Relaxed structures from a DFT study of the aqueous cleavage of the Si-C bond of Si(OH)3-CH2Cl (a cluster model of a low-k film, as made or after a plasma) by F⁻; 3 further explicit waters

They can include metastable forms and fragments. Learned potentials proposed many of the starting structures.

The reactants' complex (1 C, 1 Cl, 1 F, 11 H, 6 O and 1 Si atoms, charge -1, singlet), relaxed in B3LYP-D4 in a continuum of water:
21
pbc="F F F"
O -0.993 0.624 0.988
Si -0.807 0.797 -0.634
O 0.771 0.75 -1.05
O -1.707 -0.337 -1.399
C -1.535 2.418 -1.231
Cl -0.773 3.846 -0.393
F 2.405 -0.362 0.545
O 1.123 -2.597 0.813
O -0.807 -2.853 -1.079
O 1.24 0.884 2.489
H -0.215 0.792 1.581
H 1.441 0.303 -0.442
H -1.408 -1.284 -1.315
H -1.375 2.567 -2.307
H -2.613 2.478 -1.03
H 1.631 -1.739 0.726
H 0.696 -2.548 1.681
H -0.083 -2.773 -0.402
H -0.37 -3.185 -1.878
H 1.58 1.789 2.543
H 1.798 0.431 1.793

The products' complex (1 C, 1 Cl, 1 F, 11 H, 6 O and 1 Si atoms, charge -1, singlet), relaxed in B3LYP-D4 in a continuum of water:
21
pbc="F F F"
O -0.761 1.107 0.98
Si -1.144 1.581 -0.473
O 0.067 1.537 -1.579
O -2.461 0.834 -1.142
C 0.393 -1.953 -0.747
Cl -1.324 -2.38 -1.143
F -1.673 3.126 -0.482
O 2.585 1.024 -0.698
O 1.661 0.657 1.819
O -2.013 -0.941 2.114
H 0.377 -1.273 0.11
H 0.991 1.357 -1.266
H -2.384 -0.129 -1.24
H 0.915 -2.885 -0.507
H 0.826 -1.469 -1.628
H 2.891 0.184 -1.071
H 2.358 0.821 0.249
H 1.681 -0.266 2.114
H 0.708 0.819 1.517
H -1.556 -0.166 1.672
H -2.138 -1.584 1.402

An intermediate (1 C, 1 Cl, 1 F, 11 H, 6 O and 1 Si atoms, charge -1, singlet), relaxed in B3LYP-D4 in a continuum of water:
21
pbc="F F F"
O -0.67 1.684 -0.346
Si 0.78 0.846 -0.091
O 0.232 -0.358 -1.222
O 0.91 -0.279 1.171
C 2.399 1.334 -0.982
Cl 3.047 0.189 -2.256
F 1.225 2.131 1.069
O -3.152 0.406 -0.302
O -0.701 -2.364 1.903
O -1.82 -2.053 -0.656
H -0.729 2.478 0.204
H 0.949 -0.875 -1.614
H 1.224 0.127 1.993
H 3.215 1.441 -0.258
H 2.274 2.3 -1.492
H -2.307 0.909 -0.324
H -2.848 -0.522 -0.412
H -1.265 -2.027 2.616
H -0.12 -1.601 1.657
H -1.576 -2.302 0.262
H -1.067 -1.462 -0.92

A reactant or product on its own (1 C, 1 Cl, 5 H, 3 O and 1 Si atoms, singlet), relaxed in B3LYP-D4 in a continuum of water:
11
pbc="F F F"
O 1.268 0.81 -1.209
Si 0.463 0.062 0.006
O 0.929 -1.512 -0.029
O 0.839 0.818 1.407
C -1.383 0.252 -0.204
Cl -2.3 -0.681 1.063
H 1.283 0.409 -2.092
H 0.562 -2.136 0.615
H 1.751 0.803 1.734
H -1.716 -0.127 -1.179
H -1.695 1.302 -0.113

A reactant or product on its own (1 C, 1 Cl and 3 H atoms, singlet), relaxed in B3LYP-D4 in a continuum of water:
5
pbc="F F F"
C 0.001 -0.158 -0.016
Cl -0.007 1.641 0.167
H 0.961 -0.448 -0.457
H -0.122 -0.6 0.979
H -0.832 -0.434 -0.673
